Relaxed structures from a DFT study of an O vacancy near the interface of nitrided SiO2 on the polar faces of 4H-SiC

They can include metastable forms and reference structures, such as a clean host or a free molecule. Learned potentials proposed many of the starting structures, and made any amorphous part.

A periodic cell (C83H3N13O61Si122, charge +2), relaxed in r2SCAN:
282
Lattice="11.0972 0 0 -0.4268 11.089 0 -0.4669 -0.38 26.8402" pbc="T T T"
C 7.992 0.677 0.604
C 2.046 2.058 0.701
C 6.356 6.525 0.73
C 3.29 7.28 0.703
C 0.22 7.941 0.703
C 10.123 2.924 0.762
C 1.208 5.054 0.844
N 5.018 1.374 0.913
N 7.109 3.6 0.935
N 4.2 4.285 0.95
N 8.383 8.781 0.888
N 5.416 9.56 0.867
N 2.458 10.247 0.936
N 10.554 10.967 0.893
N 9.261 5.827 0.992
Si 9.744 1.123 1.337
Si 5.034 7.85 1.289
Si 2.003 8.549 1.344
Si 10.054 9.285 1.309
Si 7.108 9.987 1.297
Si 1.589 0.321 1.364
Si 6.686 1.9 1.362
Si 3.773 2.588 1.368
Si 0.765 3.327 1.412
Si 8.785 4.133 1.423
Si 5.852 4.775 1.41
Si 2.944 5.507 1.426
Si 8.058 7.074 1.412
Si 4.148 10.755 1.37
Si -0.152 6.247 1.482
C 1.586 0.377 3.246
C 9.693 1.129 3.222
C 6.716 1.855 3.242
C 5 7.767 3.196
C 2 8.493 3.231
C 10.133 9.234 3.212
C 7.134 10.018 3.202
C 4.15 10.73 3.249
C 3.721 2.589 3.254
C 0.747 3.327 3.276
C 8.839 4.082 3.285
C 5.865 4.827 3.278
C 2.885 5.556 3.287
C -0.113 6.281 3.321
C 7.986 7.051 3.277
Si 6.282 0.137 3.886
Si 3.295 0.866 3.895
Si 0.309 1.601 3.89
Si 8.413 2.35 3.893
Si 5.434 3.09 3.897
Si 2.457 3.823 3.91
Si 10.553 4.554 3.923
Si 7.563 5.322 3.918
Si 4.589 6.055 3.901
Si 1.598 6.781 3.913
Si 9.696 7.533 3.912
Si 6.704 8.287 3.872
Si 3.717 9.002 3.869
Si 0.73 9.736 3.879
Si 8.845 10.48 3.858
C 6.281 0.134 5.782
C 3.296 0.869 5.785
C 0.306 1.603 5.777
C 8.417 2.347 5.782
C 5.437 3.091 5.784
C 2.45 3.828 5.792
C 10.553 4.562 5.799
C 7.562 5.317 5.797
C 4.585 6.056 5.787
C 1.593 6.785 5.798
C 9.693 7.531 5.794
C 6.699 8.275 5.774
C 3.717 8.998 5.773
C 0.733 9.732 5.773
C 8.842 10.474 5.757
Si 1.587 0.366 6.4
Si 9.695 1.106 6.395
Si 6.711 1.857 6.416
Si 3.732 2.596 6.41
Si 0.74 3.33 6.41
Si 8.837 4.079 6.408
Si 5.857 4.819 6.421
Si 2.881 5.557 6.415
Si -0.123 6.298 6.412
Si 7.983 7.042 6.42
Si 4.998 7.776 6.419
Si 2.013 8.508 6.423
Si 10.123 9.252 6.414
Si 7.133 9.993 6.409
Si 4.146 10.724 6.414
C 1.588 0.36 8.28
C 9.693 1.1 8.273
C 6.709 1.859 8.306
C 3.736 2.599 8.29
C 0.74 3.333 8.29
C 8.831 4.085 8.281
C 5.851 4.817 8.311
C 2.882 5.557 8.296
C -0.129 6.303 8.289
C 7.984 7.038 8.313
C 4.995 7.771 8.312
C 2.01 8.506 8.322
C 10.122 9.254 8.307
C 7.13 9.989 8.303
C 4.143 10.722 8.311
Si -0.114 -0.11 8.932
Si 7.989 0.624 8.933
Si 5 1.362 8.938
Si 2.038 2.075 8.887
Si 10.097 2.834 8.866
Si 7.133 3.588 8.937
Si 4.147 4.323 8.95
Si 1.168 5.091 8.893
Si 9.272 5.801 8.933
Si 6.275 6.541 8.948
Si 8.414 8.766 8.94
Si 5.423 9.489 8.947
Si 3.291 7.274 8.959
Si 0.296 8.017 8.952
Si 2.433 10.23 8.954
C 10.089 2.832 10.717
C -0.109 -0.102 10.839
C 7.988 0.628 10.834
C 4.993 1.362 10.837
C 2.046 2.065 10.751
C 7.139 3.593 10.836
C 1.169 5.103 10.758
C 9.276 5.799 10.839
C 6.276 6.539 10.85
C 8.414 8.773 10.838
C 4.148 4.324 10.865
C 3.281 7.267 10.873
C 0.283 8.014 10.865
C 5.415 9.478 10.852
C 2.425 10.225 10.869
Si 0.735 3.331 11.155
Si 9.711 1.14 11.433
Si 6.699 1.867 11.443
Si 8.869 4.061 11.434
Si 7.991 7.042 11.442
Si 1.589 0.391 11.496
Si 3.705 2.595 11.464
Si 5.865 4.815 11.486
Si 2.847 5.538 11.498
Si -0.115 6.273 11.492
Si 4.987 7.746 11.502
Si 1.986 8.494 11.494
Si 10.118 9.275 11.473
Si 7.12 9.994 11.456
Si 4.141 10.721 11.462
C 0.737 3.325 12.882
C 9.725 1.167 13.336
C 6.683 1.876 13.322
C 7.998 7.049 13.315
C 3.687 2.604 13.382
C 8.905 4.049 13.356
C 5.903 4.822 13.417
C 4.967 7.718 13.438
C 1.968 8.49 13.39
C 10.108 9.305 13.389
C 7.109 10.003 13.351
C 4.136 10.709 13.359
C 1.586 0.413 13.49
C 2.826 5.501 13.451
C -0.12 6.252 13.463
Si 6.253 0.151 13.949
Si 0.357 1.835 13.901
Si 8.409 2.36 13.913
Si 2.212 3.731 13.9
Si -0.371 4.378 13.902
Si 7.665 5.32 13.929
Si 3.685 8.985 13.943
Si 8.806 10.55 13.938
Si 3.324 0.878 14
Si 5.417 3.114 13.998
Si 9.678 7.575 13.955
Si 6.7 8.257 13.982
Si 4.552 5.957 14.073
Si 1.578 6.743 14.099
Si 0.706 9.75 14.065
C 0.731 3.293 15.204
H 6.723 8.252 15.466
O 3.614 0.938 15.636
O 8.386 2.206 15.562
O 7.97 5.422 15.556
O 3.487 8.972 15.576
O 8.561 10.738 15.585
N 6.3 0.399 15.717
O 4.547 5.663 15.732
N 9.513 7.754 15.682
N 5.349 3.072 15.78
N 0.704 9.46 15.829
N 1.66 6.844 15.9
Si 7.931 0.763 16.159
Si 5.024 1.429 16.297
H 0.711 3.269 16.294
Si 2.119 8.51 16.309
Si 9.022 6.287 16.42
Si 4.966 4.453 16.741
O 10.4 5.442 16.743
Si -0.635 8.77 16.698
Si 0.641 6.286 17.189
O 7.996 0.904 17.756
O 6.086 5.107 17.767
O 8.259 6.693 17.771
O 0.046 7.709 17.754
O 9.675 9.636 17.844
O 4.808 1.454 17.925
O 3.868 3.887 17.863
O 2.538 8.656 17.856
Si 6.868 6.323 18.46
O 1.211 5.69 18.624
O 5.989 7.684 18.592
O 0.31 0.525 18.849
Si 3.932 2.541 18.77
Si 7.682 0.367 19.206
O 2.466 1.995 19.207
Si 9.994 10.378 19.228
O 6.043 10.384 19.276
Si 2.505 8.923 19.423
Si 5.576 8.85 19.616
Si 1.644 0.728 19.745
O 2.123 10.47 19.716
O 9 -0.265 19.851
O 7.411 5.826 19.933
Si 0.75 6.417 20.023
O 4.024 8.775 19.977
O 7.478 1.77 20.084
O 10.181 6.336 20.065
O 1.524 7.849 20.145
O 4.704 2.755 20.193
O -0.432 9.645 20.559
Si 8.845 5.715 20.684
O 8.936 4.024 20.808
Si 7.661 3.104 20.862
O 6.399 8.501 20.997
O 1.067 0.805 21.299
O 1.146 5.666 21.411
Si 5.064 2.576 21.743
O 6.497 3.454 21.86
Si 0.154 10.436 21.872
O 5.497 1.089 22.195
O 8.625 6.312 22.156
Si 6.543 9.364 22.305
O 7.487 10.701 22.355
O 3.944 3.099 22.726
O 1.387 9.869 22.749
Si 1.279 5.797 23.018
O 10.035 10.375 22.979
O 5.206 9.723 23.077
O 7.734 8.546 23.238
Si 7.857 6.832 23.448
Si 5.314 0.18 23.536
O 2.285 6.979 23.459
Si 8.558 10.154 23.457
O 1.881 4.415 23.564
O 6.41 6.172 23.566
O -0.13 6.053 23.757
O 3.773 0.216 23.903
Si 3.239 3.722 24.048
Si 2.05 10.382 24.154
O 4.344 4.77 24.607
O 6.283 0.625 24.748
O 4.532 7.45 24.7
Si 5.321 6.044 24.79
O 8.696 6.746 24.775
Si 2.925 7.565 24.821
O 1.496 0.231 25.009
O 2.49 9.092 24.99
O 8.219 10.532 24.952
O 2.756 2.596 25.097
Si 10.103 6.021 25.134
O 8.464 2.022 25.167
O 0.061 2.316 25.179
O 9.739 4.444 25.385
Si 7.682 0.635 25.602
Si 1.494 1.72 25.677
Si 9.748 2.855 25.784
O 6.163 5.967 26.148
O 2.533 6.675 26.116
O -0.273 7.101 26.131
H 0.787 4.687 26.592

A periodic cell (C83H3N13O61Si122, charge +2), relaxed in r2SCAN:
282
Lattice="11.0972 0 0 -0.4268 11.089 0 -0.4669 -0.38 26.8402" pbc="T T T"
C 7.986 0.726 0.499
C 2.022 2.081 0.722
C 6.337 6.525 0.733
C 3.274 7.284 0.672
C 0.213 7.954 0.66
C 10.125 2.956 0.784
N 5 1.39 0.919
C 1.212 5.067 0.862
N 8.377 8.8 0.876
N 5.402 9.583 0.854
N 2.45 10.267 0.94
N 10.541 10.985 0.887
N 7.09 3.621 0.962
N 4.188 4.294 0.97
N 9.244 5.837 1.002
Si 7.103 10.03 1.217
Si 1.574 0.344 1.343
Si 9.721 1.153 1.276
Si 6.68 1.913 1.324
Si 5.026 7.873 1.257
Si 1.993 8.577 1.319
Si 10.046 9.308 1.276
Si 4.138 10.776 1.348
Si 3.753 2.599 1.353
Si 0.758 3.343 1.419
Si 8.772 4.146 1.414
Si 5.837 4.786 1.419
Si 2.939 5.516 1.422
Si -0.161 6.256 1.45
Si 8.049 7.091 1.388
C 1.577 0.386 3.242
C 9.682 1.142 3.194
C 6.711 1.864 3.227
C 4.99 7.779 3.179
C 1.995 8.502 3.216
C 10.128 9.245 3.197
C 7.129 10.04 3.165
C 4.143 10.742 3.242
C 3.713 2.599 3.255
C 0.742 3.343 3.289
C 8.829 4.096 3.288
C 5.854 4.836 3.292
C 2.88 5.569 3.292
C -0.122 6.296 3.307
C 7.976 7.066 3.269
Si 6.698 8.311 3.843
Si 8.833 10.501 3.826
Si 6.276 0.152 3.864
Si 3.285 0.879 3.882
Si 0.295 1.614 3.871
Si 8.404 2.362 3.874
Si 5.425 3.097 3.886
Si 2.45 3.835 3.906
Si 10.543 4.569 3.911
Si 7.554 5.337 3.908
Si 4.581 6.07 3.893
Si 1.588 6.793 3.898
Si 9.688 7.547 3.893
Si 3.71 9.019 3.854
Si 0.718 9.753 3.862
C 8.837 10.482 5.74
C 6.278 0.14 5.771
C 3.292 0.875 5.781
C 0.3 1.608 5.768
C 8.414 2.353 5.772
C 5.435 3.095 5.78
C 2.449 3.835 5.792
C 10.549 4.572 5.794
C 7.558 5.327 5.793
C 4.582 6.066 5.785
C 1.588 6.793 5.791
C 9.688 7.539 5.784
C 6.694 8.286 5.758
C 3.712 9.006 5.764
C 0.729 9.737 5.765
Si 1.585 0.372 6.391
Si 9.692 1.109 6.383
Si 6.711 1.859 6.407
Si 3.732 2.6 6.404
Si 0.739 3.335 6.399
Si 8.836 4.084 6.397
Si 5.856 4.823 6.413
Si 2.88 5.563 6.408
Si -0.125 6.303 6.404
Si 7.981 7.049 6.408
Si 4.998 7.783 6.409
Si 2.011 8.512 6.416
Si 10.119 9.257 6.402
Si 7.131 9.998 6.395
Si 4.146 10.729 6.405
C 1.585 0.364 8.275
C 9.69 1.103 8.267
C 6.707 1.863 8.3
C 3.735 2.604 8.287
C 0.736 3.337 8.284
C 8.828 4.089 8.273
C 5.849 4.822 8.304
C 2.879 5.563 8.289
C -0.133 6.309 8.283
C 7.981 7.046 8.304
C 4.994 7.778 8.304
C 2.007 8.512 8.317
C 10.12 9.261 8.299
C 7.128 9.995 8.293
C 4.141 10.727 8.305
Si -0.114 -0.109 8.936
Si 7.99 0.625 8.933
Si 5.002 1.362 8.94
Si 2.039 2.077 8.889
Si 10.097 2.834 8.866
Si 7.136 3.59 8.935
Si 4.151 4.325 8.949
Si 1.169 5.093 8.89
Si 9.272 5.802 8.933
Si 6.277 6.543 8.944
Si 8.416 8.768 8.94
Si 5.425 9.491 8.947
Si 3.293 7.276 8.957
Si 0.296 8.019 8.953
Si 2.435 10.232 8.956
C 10.085 2.834 10.715
C -0.108 -0.099 10.841
C 7.989 0.631 10.829
C 4.994 1.364 10.833
C 2.048 2.064 10.752
C 7.14 3.596 10.829
C 1.166 5.107 10.751
C 9.272 5.799 10.834
C 6.277 6.543 10.839
C 8.416 8.778 10.832
C 5.415 9.482 10.846
C 4.149 4.326 10.856
C 3.282 7.268 10.862
C 0.28 8.015 10.86
C 2.424 10.228 10.865
Si 0.725 3.339 11.16
Si 7.988 7.049 11.45
Si 1.587 0.394 11.52
Si 9.706 1.145 11.45
Si 6.698 1.875 11.453
Si 3.703 2.601 11.476
Si 8.863 4.066 11.452
Si 5.863 4.823 11.492
Si 2.843 5.54 11.502
Si -0.124 6.277 11.502
Si 4.984 7.751 11.507
Si 1.982 8.495 11.499
Si 10.116 9.281 11.492
Si 7.118 10 11.467
Si 4.137 10.727 11.475
C 0.742 3.316 12.883
C 9.729 1.164 13.344
C 6.689 1.878 13.315
C 8.002 7.053 13.309
C 7.114 10.003 13.348
C 3.694 2.605 13.377
C 8.908 4.042 13.367
C 5.911 4.825 13.4
C 2.831 5.495 13.433
C -0.124 6.243 13.448
C 4.974 7.715 13.422
C 1.973 8.476 13.375
C 10.116 9.306 13.397
C 4.14 10.706 13.359
C 1.596 0.407 13.502
Si 0.358 1.833 13.918
Si 2.213 3.731 13.91
Si -0.37 4.378 13.927
Si 7.666 5.329 13.946
Si 3.685 8.978 13.947
Si 6.256 0.157 13.965
Si 3.336 0.884 14.032
Si 8.406 2.354 13.95
Si 5.424 3.123 14.012
Si 9.675 7.58 13.984
Si 6.7 8.26 13.991
Si 8.804 10.549 13.969
Si 4.554 5.957 14.081
Si 1.568 6.727 14.101
Si 0.721 9.733 14.095
C 0.738 3.292 15.209
H 6.71 8.255 15.47
O 3.643 0.964 15.65
O 8.389 2.182 15.583
O 7.958 5.454 15.552
O 3.494 8.934 15.565
O 8.552 10.735 15.597
N 6.302 0.402 15.697
O 4.558 5.666 15.712
N 9.499 7.772 15.689
N 5.379 3.094 15.76
N 0.748 9.407 15.829
N 1.644 6.781 15.864
Si 7.919 0.746 16.225
Si 5.065 1.457 16.32
H 0.723 3.266 16.298
Si 2.147 8.419 16.316
Si 8.997 6.308 16.463
O 10.376 5.427 16.676
Si -0.611 8.762 16.721
Si 5.029 4.483 16.758
Si 0.625 6.23 17.186
O 6.17 5.134 17.705
O 0.031 7.653 17.729
O 7.877 0.858 17.797
O 8.258 6.732 17.804
O 2.599 8.373 17.836
O 9.797 9.697 17.834
O 4.949 1.515 17.933
O 3.944 3.92 17.86
O 1.182 5.617 18.595
Si 6.929 6.253 18.589
O 0.326 0.655 18.841
Si 4.051 2.587 18.798
O 6.008 7.565 18.813
O 2.581 1.962 18.998
Si 10.039 10.484 19.225
Si 7.607 0.338 19.303
O 6.046 10.258 19.331
Si 2.464 8.804 19.379
O 2.086 10.375 19.368
Si 1.773 0.713 19.583
O 9.021 -0.245 19.767
Si 5.541 8.769 19.797
O 7.507 5.584 19.936
Si 0.703 6.301 20.034
O 3.944 8.706 20.005
O 10.177 6.041 20.145
O 1.405 7.789 20.092
O 7.397 1.673 20.194
O 4.704 2.827 20.251
O -0.378 9.835 20.584
Si 8.848 5.354 20.82
O 8.984 3.734 21.09
O 1.495 0.854 21.183
O 6.177 8.43 21.235
O 1.262 5.597 21.388
Si 7.978 2.497 21.501
Si 5.154 2.556 21.781
Si 0.145 10.761 21.834
O 5.343 0.98 22.145
O 6.613 3.209 22.081
O 7.523 10.505 22.063
O 8.587 6.108 22.218
Si 6.631 9.251 22.533
O 10.419 0.344 22.593
Si 8.833 0.565 22.798
O 4.009 3.1 22.776
O 1.073 9.949 22.888
Si 1.332 5.757 22.987
O 2.396 6.894 23.428
O 7.477 8.239 23.426
O 5.371 9.808 23.382
Si 7.763 6.661 23.468
Si 5.232 0.214 23.567
O 1.847 4.359 23.584
O 6.387 5.816 23.64
O -0.061 6.142 23.714
O 3.671 0.145 23.898
Si 3.216 3.66 24.051
Si 1.946 10.343 24.196
O 8.547 0.179 24.394
O 6.065 0.96 24.78
O 4.225 4.705 24.775
Si 5.304 5.904 24.819
O 8.653 6.545 24.8
O 4.572 7.357 24.777
Si 2.968 7.52 24.789
O 2.448 9.017 24.955
O 2.682 2.533 25.093
Si 10.148 6.074 25.06
O 1.476 0.144 25.195
O -0.043 2.201 25.204
O 8.258 2.455 25.323
Si 7.565 0.949 25.435
O 10.013 4.505 25.47
Si 1.427 1.683 25.684
Si 9.74 2.949 25.805
O 2.505 6.67 26.123
O -0.271 7.179 26.102
O 6.153 5.878 26.198
H 0.795 4.689 26.612

A periodic cell (C83H3N13O61Si122, charge +1, net moment 1 μB), relaxed in r2SCAN:
282
Lattice="11.0972 0 0 -0.4268 11.089 0 -0.4669 -0.38 26.8402" pbc="T T T"
C 8.004 0.674 0.61
C 2.054 2.058 0.706
C 6.364 6.525 0.728
C 3.293 7.279 0.703
C 0.224 7.941 0.706
C 10.132 2.924 0.768
C 1.215 5.053 0.85
N 5.025 1.373 0.921
N 7.117 3.599 0.942
N 8.389 8.78 0.896
N 5.423 9.561 0.874
N 2.465 10.247 0.942
N 10.562 10.966 0.9
N 4.207 4.284 0.958
N 9.266 5.826 1.004
Si 9.751 1.124 1.338
Si 5.04 7.848 1.283
Si 2.008 8.548 1.344
Si 10.061 9.284 1.311
Si 7.117 9.989 1.298
Si 1.597 0.323 1.363
Si 6.696 1.897 1.361
Si 3.779 2.587 1.369
Si 0.773 3.325 1.413
Si 8.793 4.131 1.424
Si 5.86 4.775 1.41
Si 2.951 5.506 1.426
Si 8.064 7.073 1.414
Si 4.156 10.754 1.371
Si -0.146 6.246 1.482
C 1.593 0.376 3.249
C 9.701 1.128 3.226
C 6.724 1.854 3.245
C 5.006 7.765 3.197
C 2.006 8.492 3.234
C 10.14 9.233 3.217
C 7.141 10.016 3.207
C 3.728 2.588 3.258
C 0.755 3.326 3.28
C 8.846 4.08 3.29
C 5.873 4.826 3.281
C 2.891 5.555 3.29
C -0.107 6.28 3.324
C 7.992 7.05 3.282
C 4.157 10.728 3.253
Si 6.288 0.136 3.888
Si 3.302 0.865 3.896
Si 0.317 1.599 3.892
Si 8.42 2.348 3.895
Si 5.441 3.088 3.898
Si 2.464 3.821 3.912
Si 10.559 4.552 3.925
Si 7.57 5.32 3.92
Si 4.596 6.054 3.901
Si 1.604 6.78 3.913
Si 9.703 7.531 3.914
Si 6.71 8.286 3.873
Si 3.724 9 3.869
Si 0.736 9.735 3.88
Si 8.852 10.479 3.86
C 6.287 0.132 5.785
C 3.302 0.867 5.788
C 0.313 1.6 5.78
C 8.423 2.344 5.785
C 5.444 3.089 5.786
C 2.457 3.826 5.794
C 10.559 4.56 5.801
C 7.568 5.315 5.8
C 4.591 6.054 5.789
C 1.6 6.783 5.8
C 9.699 7.529 5.796
C 6.705 8.273 5.776
C 3.724 8.996 5.775
C 0.739 9.73 5.775
C 8.848 10.472 5.761
Si 1.594 0.363 6.402
Si 9.701 1.103 6.398
Si 6.717 1.854 6.419
Si 3.739 2.594 6.412
Si 0.747 3.327 6.412
Si 8.844 4.076 6.41
Si 5.863 4.816 6.423
Si 2.887 5.554 6.416
Si -0.116 6.295 6.413
Si 7.989 7.04 6.422
Si 5.005 7.774 6.421
Si 2.02 8.505 6.425
Si 10.129 9.25 6.416
Si 7.139 9.991 6.411
Si 4.152 10.722 6.416
C 1.594 0.357 8.281
C 9.698 1.097 8.276
C 6.715 1.856 8.308
C 3.743 2.596 8.291
C 0.746 3.329 8.291
C 8.836 4.081 8.282
C 5.857 4.814 8.312
C 2.888 5.554 8.296
C -0.123 6.3 8.29
C 7.99 7.036 8.315
C 5.001 7.768 8.313
C 2.016 8.503 8.323
C 10.128 9.251 8.308
C 7.136 9.986 8.304
C 4.149 10.719 8.313
Si -0.108 -0.113 8.935
Si 7.994 0.622 8.938
Si 5.006 1.359 8.942
Si 2.044 2.072 8.89
Si 10.103 2.83 8.87
Si 7.139 3.585 8.941
Si 1.174 5.087 8.894
Si 9.278 5.797 8.936
Si 8.42 8.764 8.943
Si 4.154 4.319 8.952
Si 6.28 6.538 8.95
Si 3.297 7.271 8.961
Si 0.302 8.014 8.954
Si 5.429 9.486 8.95
Si 2.439 10.227 8.957
C 10.095 2.828 10.719
C -0.103 -0.105 10.84
C 7.994 0.625 10.838
C 5 1.358 10.839
C 2.053 2.062 10.752
C 7.144 3.589 10.838
C 1.174 5.098 10.757
C 9.281 5.794 10.84
C 6.281 6.535 10.849
C 8.42 8.77 10.838
C 4.154 4.321 10.864
C 3.287 7.263 10.871
C 0.288 8.01 10.864
C 5.421 9.474 10.852
C 2.431 10.222 10.869
Si 0.74 3.327 11.158
Si 9.716 1.136 11.439
Si 8.874 4.056 11.44
Si 7.996 7.038 11.444
Si 1.595 0.387 11.5
Si 6.705 1.864 11.452
Si 3.712 2.593 11.469
Si 5.87 4.812 11.491
Si 2.852 5.533 11.499
Si -0.11 6.269 11.494
Si 4.992 7.742 11.505
Si 1.992 8.489 11.495
Si 10.124 9.272 11.477
Si 7.125 9.991 11.462
Si 4.149 10.717 11.467
C 0.742 3.321 12.883
C 9.731 1.163 13.339
C 6.687 1.875 13.327
C 8.003 7.045 13.312
C 3.694 2.603 13.383
C 8.909 4.042 13.358
C 5.907 4.819 13.416
C 2.83 5.496 13.444
C 4.972 7.712 13.435
C 1.973 8.483 13.384
C 10.114 9.302 13.387
C 7.114 9.999 13.353
C 4.144 10.704 13.359
C 1.593 0.409 13.488
C -0.115 6.246 13.456
Si 0.363 1.83 13.904
Si 8.414 2.353 13.927
Si 2.217 3.728 13.902
Si -0.367 4.374 13.906
Si 7.669 5.316 13.931
Si 3.689 8.979 13.942
Si 8.809 10.545 13.946
Si 6.26 0.15 13.962
Si 3.333 0.875 14
Si 5.424 3.115 14.014
Si 9.684 7.57 13.954
Si 6.705 8.252 13.984
Si 4.553 5.949 14.077
Si 1.58 6.735 14.099
Si 0.715 9.743 14.067
C 0.737 3.29 15.205
H 6.725 8.245 15.466
O 3.623 0.94 15.627
O 8.395 2.193 15.57
O 7.97 5.418 15.551
O 3.489 8.957 15.57
O 8.562 10.733 15.585
N 6.306 0.401 15.721
O 4.531 5.649 15.724
N 9.52 7.749 15.67
N 5.359 3.081 15.792
N 0.718 9.447 15.822
N 1.658 6.825 15.891
Si 7.938 0.755 16.192
Si 5.029 1.433 16.306
H 0.717 3.264 16.294
Si 2.126 8.487 16.31
Si 9.011 6.292 16.425
O 10.388 5.442 16.737
Si -0.627 8.763 16.692
Si 4.974 4.468 16.77
Si 0.637 6.272 17.192
O 8.232 6.737 17.743
O 0.059 7.704 17.737
O 8.004 0.877 17.779
O 6.064 5.196 17.763
O 2.56 8.603 17.849
O 9.69 9.624 17.825
O 4.782 1.444 17.916
O 3.882 3.882 17.879
Si 6.845 6.409 18.477
O 1.201 5.684 18.626
O 5.938 7.758 18.554
Si 3.881 2.511 18.765
O 0.191 0.546 18.87
O 2.369 1.984 19.062
Si 9.934 10.349 19.237
O 5.956 10.423 19.248
Si 7.639 0.373 19.252
Si 2.474 8.924 19.409
Si 5.527 8.9 19.61
O 2.048 10.472 19.613
Si 1.577 0.737 19.688
O 8.478 10.654 19.828
O 7.396 6.068 19.969
Si 0.721 6.419 20.026
O 3.976 8.803 20
O 10.172 6.372 20.066
O 1.496 7.854 20.134
O 7.495 1.673 20.188
O 4.533 2.619 20.233
Si 7.424 3.294 20.358
O -0.444 9.652 20.566
O 8.846 4.074 20.688
Si 8.824 5.71 20.67
O 6.354 8.549 20.989
O 1.084 0.814 21.271
O 1.15 5.671 21.409
Si 5.112 2.581 21.734
O 6.454 3.495 21.682
Si 0.155 10.458 21.86
O 5.511 1.087 22.229
O 8.665 6.302 22.171
Si 6.542 9.384 22.304
O 7.485 10.716 22.367
O 1.393 9.894 22.741
O 4.003 3.082 22.77
Si 1.297 5.783 23.011
O 10.047 10.403 22.983
O 5.225 9.722 23.122
O 7.751 8.552 23.217
Si 7.874 6.835 23.427
Si 8.565 10.165 23.443
O 1.907 4.401 23.549
O 2.311 6.962 23.459
Si 5.327 0.188 23.552
O 6.412 6.207 23.573
O -0.098 6.047 23.777
O 3.789 0.203 23.949
Si 3.271 3.721 24.044
Si 2.052 10.385 24.153
O 4.341 4.795 24.636
O 6.28 0.623 24.789
Si 5.333 6.06 24.792
O 8.703 6.754 24.771
O 4.533 7.464 24.751
Si 2.922 7.561 24.824
O 1.502 0.237 25.017
O 2.451 9.078 24.99
O 8.232 10.53 24.951
O 2.768 2.614 25.119
Si 10.105 6.026 25.126
O 8.473 2.021 25.19
O 0.073 2.329 25.191
O 9.744 4.453 25.408
Si 7.694 0.629 25.597
Si 1.508 1.729 25.673
Si 9.754 2.861 25.782
O 2.518 6.675 26.125
O -0.275 7.1 26.14
O 6.183 5.969 26.153
H 0.791 4.687 26.597
